Relaxed structures from a DFT study of CHC adsorbed on Ru(0001) precovered with 9.8 O per nm²

They can include metastable forms and reference structures, such as a clean host or a free molecule. Learned potentials proposed many of the starting structures, and made any amorphous part.

A slab (C2HO10Ru64), relaxed in rev-vdW-DF2 with the first 32 atoms held:
77
Lattice="10.8425 0 0 -5.4212 9.3898 0 0 0 22.5" pbc="T T F"
Ru 0 1.565 6
Ru 2.711 1.565 6
Ru 5.421 1.565 6
Ru 8.132 1.565 6
Ru -1.355 3.912 6
Ru 1.355 3.912 6
Ru 4.066 3.912 6
Ru 6.777 3.912 6
Ru -2.711 6.26 6
Ru 0 6.26 6
Ru 2.711 6.26 6
Ru 5.421 6.26 6
Ru -4.066 8.607 6
Ru -1.355 8.607 6
Ru 1.355 8.607 6
Ru 4.066 8.607 6
Ru 1.355 0.783 8.138
Ru 4.066 0.783 8.138
Ru 6.777 0.783 8.138
Ru 9.487 0.783 8.138
Ru 0 3.13 8.138
Ru 2.711 3.13 8.138
Ru 5.421 3.13 8.138
Ru 8.132 3.13 8.138
Ru -1.355 5.477 8.138
Ru 1.355 5.477 8.138
Ru 4.066 5.477 8.138
Ru 6.777 5.477 8.138
Ru -2.711 7.825 8.138
Ru 0 7.825 8.138
Ru 2.711 7.825 8.138
Ru 5.421 7.825 8.138
Ru 0.007 1.568 10.238
Ru 8.121 1.565 10.239
Ru 1.341 3.925 10.238
Ru 6.785 3.929 10.241
Ru -4.06 8.614 10.238
Ru 1.343 8.617 10.238
Ru 2.694 1.567 10.286
Ru 5.434 1.566 10.282
Ru -1.361 3.909 10.328
Ru 4.059 3.913 10.307
Ru 2.689 6.247 10.258
Ru 5.441 6.247 10.257
Ru -2.735 6.259 10.264
Ru 0.019 6.258 10.262
Ru -1.361 8.568 10.26
Ru 4.059 8.613 10.338
Ru 4.067 0.765 12.348
Ru 6.775 0.747 12.403
Ru 1.35 0.751 12.403
Ru 9.485 0.788 12.395
Ru 0 3.131 12.413
Ru 8.128 3.13 12.415
Ru -1.356 5.475 12.411
Ru 4.065 5.518 12.398
Ru 2.712 7.84 12.434
Ru 5.415 7.837 12.429
Ru -2.696 7.872 12.421
Ru -0.018 7.874 12.42
Ru 2.761 3.12 12.505
Ru 5.364 3.12 12.497
Ru 1.353 5.451 12.479
Ru 6.773 5.453 12.48
O -0.003 1.553 13.643
O 8.13 1.551 13.642
O -2.663 6.28 13.649
O -0.049 6.283 13.65
O 1.332 3.861 13.689
O 6.796 3.86 13.683
O 2.748 6.274 13.668
O 5.382 6.275 13.672
O -4.044 8.64 13.686
O 1.329 8.639 13.691
C 4.066 1.918 13.886
C 4.066 3.208 14.212
H 4.07 3.882 15.065

A slab (C2HO10Ru64), relaxed in rev-vdW-DF2 with the first 32 atoms held:
77
Lattice="10.8425 0 0 -5.4212 9.3898 0 0 0 22.5" pbc="T T F"
Ru 0 1.565 6
Ru 2.711 1.565 6
Ru 5.421 1.565 6
Ru 8.132 1.565 6
Ru -1.355 3.912 6
Ru 1.355 3.912 6
Ru 4.066 3.912 6
Ru 6.777 3.912 6
Ru -2.711 6.26 6
Ru 0 6.26 6
Ru 2.711 6.26 6
Ru 5.421 6.26 6
Ru -4.066 8.607 6
Ru -1.355 8.607 6
Ru 1.355 8.607 6
Ru 4.066 8.607 6
Ru 1.355 0.783 8.138
Ru 4.066 0.783 8.138
Ru 6.777 0.783 8.138
Ru 9.487 0.783 8.138
Ru 0 3.13 8.138
Ru 2.711 3.13 8.138
Ru 5.421 3.13 8.138
Ru 8.132 3.13 8.138
Ru -1.355 5.477 8.138
Ru 1.355 5.477 8.138
Ru 4.066 5.477 8.138
Ru 6.777 5.477 8.138
Ru -2.711 7.825 8.138
Ru 0 7.825 8.138
Ru 2.711 7.825 8.138
Ru 5.421 7.825 8.138
Ru 4.092 3.92 10.243
Ru -2.72 6.274 10.244
Ru -4.058 8.584 10.241
Ru 0.003 1.573 10.267
Ru 2.712 1.562 10.262
Ru 5.422 1.585 10.259
Ru 8.12 1.592 10.301
Ru -1.372 3.917 10.271
Ru 1.346 3.905 10.269
Ru 6.763 3.904 10.258
Ru -0.034 6.252 10.298
Ru 2.717 6.272 10.261
Ru 5.399 6.272 10.328
Ru -1.378 8.593 10.259
Ru 1.374 8.602 10.256
Ru 4.058 8.599 10.265
Ru 4.075 0.776 12.41
Ru 6.79 0.802 12.419
Ru 9.461 0.785 12.357
Ru 1.378 0.87 12.396
Ru 2.673 3.063 12.414
Ru 1.339 5.501 12.361
Ru 4.054 5.473 12.43
Ru 6.763 5.49 12.417
Ru 0.009 7.813 12.415
Ru 5.426 7.838 12.428
Ru 0.132 3.099 12.49
Ru 5.415 3.128 12.458
Ru 8.168 3.07 12.505
Ru -1.274 5.465 12.467
Ru -2.704 7.826 12.454
Ru 2.732 7.812 12.473
O 4.01 3.907 13.644
O -2.71 6.241 13.643
O 1.362 8.612 13.647
O -4.079 8.668 13.627
O 5.422 1.556 13.658
O 6.767 3.937 13.653
O 2.657 6.196 13.674
O -1.338 8.607 13.652
O 4.102 8.698 13.666
O 1.421 2.283 13.812
C -1.352 3.683 13.79
C -0.356 4.529 14.123
H 0.196 4.796 15.024

A slab (C2HO10Ru64), relaxed in rev-vdW-DF2 with the first 32 atoms held:
77
Lattice="10.8425 0 0 -5.4212 9.3898 0 0 0 22.5" pbc="T T F"
Ru 0 1.565 6
Ru 2.711 1.565 6
Ru 5.421 1.565 6
Ru 8.132 1.565 6
Ru -1.355 3.912 6
Ru 1.355 3.912 6
Ru 4.066 3.912 6
Ru 6.777 3.912 6
Ru -2.711 6.26 6
Ru 0 6.26 6
Ru 2.711 6.26 6
Ru 5.421 6.26 6
Ru -4.066 8.607 6
Ru -1.355 8.607 6
Ru 1.355 8.607 6
Ru 4.066 8.607 6
Ru 1.355 0.783 8.138
Ru 4.066 0.783 8.138
Ru 6.777 0.783 8.138
Ru 9.487 0.783 8.138
Ru 0 3.13 8.138
Ru 2.711 3.13 8.138
Ru 5.421 3.13 8.138
Ru 8.132 3.13 8.138
Ru -1.355 5.477 8.138
Ru 1.355 5.477 8.138
Ru 4.066 5.477 8.138
Ru 6.777 5.477 8.138
Ru -2.711 7.825 8.138
Ru 0 7.825 8.138
Ru 2.711 7.825 8.138
Ru 5.421 7.825 8.138
Ru 5.44 1.553 10.245
Ru 6.785 3.917 10.226
Ru 5.418 6.259 10.239
Ru -4.073 8.62 10.236
Ru 1.367 8.622 10.244
Ru 0.013 1.552 10.261
Ru 2.689 1.559 10.258
Ru 8.118 1.558 10.262
Ru -1.349 3.886 10.297
Ru 1.358 3.927 10.262
Ru 4.059 3.919 10.328
Ru 2.693 6.245 10.266
Ru -2.732 6.263 10.275
Ru 0.012 6.257 10.258
Ru -1.362 8.61 10.303
Ru 4.065 8.605 10.329
Ru -1.438 5.447 12.338
Ru 4.072 0.814 12.385
Ru 9.491 0.761 12.417
Ru -0.003 3.112 12.434
Ru 2.735 3.143 12.438
Ru 5.421 3.132 12.424
Ru 8.154 3.163 12.425
Ru 6.779 5.425 12.383
Ru 4.047 5.469 12.41
Ru -2.621 7.759 12.447
Ru 2.741 7.82 12.438
Ru 5.447 7.818 12.41
Ru -0.04 7.868 12.427
Ru 1.373 0.724 12.481
Ru 6.784 0.758 12.47
Ru 1.33 5.451 12.589
O 5.434 6.237 13.624
O -0.036 1.524 13.667
O 2.763 1.553 13.661
O 5.388 1.565 13.664
O 8.185 1.574 13.656
O 1.37 3.834 13.716
O 6.804 3.934 13.685
C -0.173 6.217 13.664
O 2.788 6.269 13.711
O -3.988 8.501 13.673
O 1.377 8.574 13.674
C -1.265 6.963 14.039
H -1.613 7.249 15.037

A slab (C2HO10Ru64), relaxed in rev-vdW-DF2 with the first 32 atoms held:
77
Lattice="10.8425 0 0 -5.4212 9.3898 0 0 0 22.5" pbc="T T F"
Ru 0 1.565 6
Ru 2.711 1.565 6
Ru 5.421 1.565 6
Ru 8.132 1.565 6
Ru -1.355 3.912 6
Ru 1.355 3.912 6
Ru 4.066 3.912 6
Ru 6.777 3.912 6
Ru -2.711 6.26 6
Ru 0 6.26 6
Ru 2.711 6.26 6
Ru 5.421 6.26 6
Ru -4.066 8.607 6
Ru -1.355 8.607 6
Ru 1.355 8.607 6
Ru 4.066 8.607 6
Ru 1.355 0.783 8.138
Ru 4.066 0.783 8.138
Ru 6.777 0.783 8.138
Ru 9.487 0.783 8.138
Ru 0 3.13 8.138
Ru 2.711 3.13 8.138
Ru 5.421 3.13 8.138
Ru 8.132 3.13 8.138
Ru -1.355 5.477 8.138
Ru 1.355 5.477 8.138
Ru 4.066 5.477 8.138
Ru 6.777 5.477 8.138
Ru -2.711 7.825 8.138
Ru 0 7.825 8.138
Ru 2.711 7.825 8.138
Ru 5.421 7.825 8.138
Ru 0.006 1.575 10.25
Ru 8.11 1.578 10.248
Ru 4.06 3.895 10.238
Ru 6.78 3.921 10.245
Ru -4.05 8.607 10.234
Ru 1.331 8.609 10.241
Ru 2.692 1.584 10.301
Ru 5.432 1.583 10.288
Ru -1.36 3.902 10.277
Ru 1.352 3.915 10.255
Ru -2.707 6.287 10.296
Ru -0.007 6.287 10.256
Ru 2.704 6.261 10.29
Ru 5.407 6.265 10.273
Ru -1.351 8.595 10.264
Ru 4.069 8.606 10.285
Ru 6.795 5.483 12.345
Ru 1.318 0.765 12.409
Ru 4.061 0.839 12.377
Ru 6.804 0.77 12.397
Ru 9.48 0.796 12.411
Ru -1.379 5.511 12.42
Ru 1.342 5.479 12.413
Ru -2.745 7.803 12.413
Ru 2.802 7.789 12.429
Ru 5.353 7.759 12.421
Ru 0.024 3.103 12.467
Ru 2.739 3.09 12.461
Ru 5.395 3.091 12.463
Ru 8.1 3.13 12.46
Ru 4.053 5.581 12.528
Ru -0.007 7.829 12.469
O -1.384 3.958 13.639
O 6.755 4.014 13.647
O -4.113 8.545 13.636
O 1.417 8.598 13.63
O -1.407 8.713 13.632
O 0.005 1.501 13.689
O 8.103 1.527 13.677
O 1.393 3.926 13.657
O -0.013 6.258 13.672
C 4.068 4.044 13.753
O 4.074 7.101 13.837
C 4.072 2.749 14.139
H 4.066 2.18 15.068

A slab (C2HO10Ru64), relaxed in rev-vdW-DF2 with the first 32 atoms held:
77
Lattice="10.8425 0 0 -5.4212 9.3898 0 0 0 22.5" pbc="T T F"
Ru 0 1.565 6
Ru 2.711 1.565 6
Ru 5.421 1.565 6
Ru 8.132 1.565 6
Ru -1.355 3.912 6
Ru 1.355 3.912 6
Ru 4.066 3.912 6
Ru 6.777 3.912 6
Ru -2.711 6.26 6
Ru 0 6.26 6
Ru 2.711 6.26 6
Ru 5.421 6.26 6
Ru -4.066 8.607 6
Ru -1.355 8.607 6
Ru 1.355 8.607 6
Ru 4.066 8.607 6
Ru 1.355 0.783 8.138
Ru 4.066 0.783 8.138
Ru 6.777 0.783 8.138
Ru 9.487 0.783 8.138
Ru 0 3.13 8.138
Ru 2.711 3.13 8.138
Ru 5.421 3.13 8.138
Ru 8.132 3.13 8.138
Ru -1.355 5.477 8.138
Ru 1.355 5.477 8.138
Ru 4.066 5.477 8.138
Ru 6.777 5.477 8.138
Ru -2.711 7.825 8.138
Ru 0 7.825 8.138
Ru 2.711 7.825 8.138
Ru 5.421 7.825 8.138
Ru 0.007 1.573 10.241
Ru 5.397 1.573 10.239
Ru 2.697 6.229 10.234
Ru 2.72 1.545 10.26
Ru 8.138 1.547 10.276
Ru -1.342 3.914 10.292
Ru 1.337 3.93 10.261
Ru 4.076 3.918 10.319
Ru 6.762 3.924 10.251
Ru 0.021 6.246 10.261
Ru -2.726 6.259 10.257
Ru 5.426 6.251 10.253
Ru -4.064 8.623 10.289
Ru -1.36 8.631 10.258
Ru 1.356 8.605 10.291
Ru 4.049 8.62 10.293
Ru 1.32 0.733 12.427
Ru -0.054 3.133 12.441
Ru 2.72 3.139 12.424
Ru 5.419 3.143 12.427
Ru 8.145 3.163 12.355
Ru -1.335 5.457 12.412
Ru 4.081 5.477 12.417
Ru -0.006 7.823 12.426
Ru 5.453 7.83 12.354
Ru -2.723 7.856 12.412
Ru 4.058 0.784 12.461
Ru 6.826 0.794 12.481
Ru 9.442 0.805 12.465
Ru 1.348 5.468 12.463
Ru 6.752 5.475 12.47
Ru 2.708 7.845 12.47
O 2.68 1.565 13.648
O 2.745 6.235 13.648
O -2.701 6.266 13.625
O -0.013 1.529 13.669
O 5.413 1.591 13.656
O 1.347 3.884 13.659
O 6.835 3.869 13.668
O -0.008 6.26 13.668
O 5.402 6.357 13.669
O -1.356 8.6 13.662
C 2.716 9.162 13.876
C 8.126 1.068 14.168
H 8.12 1.765 15.002
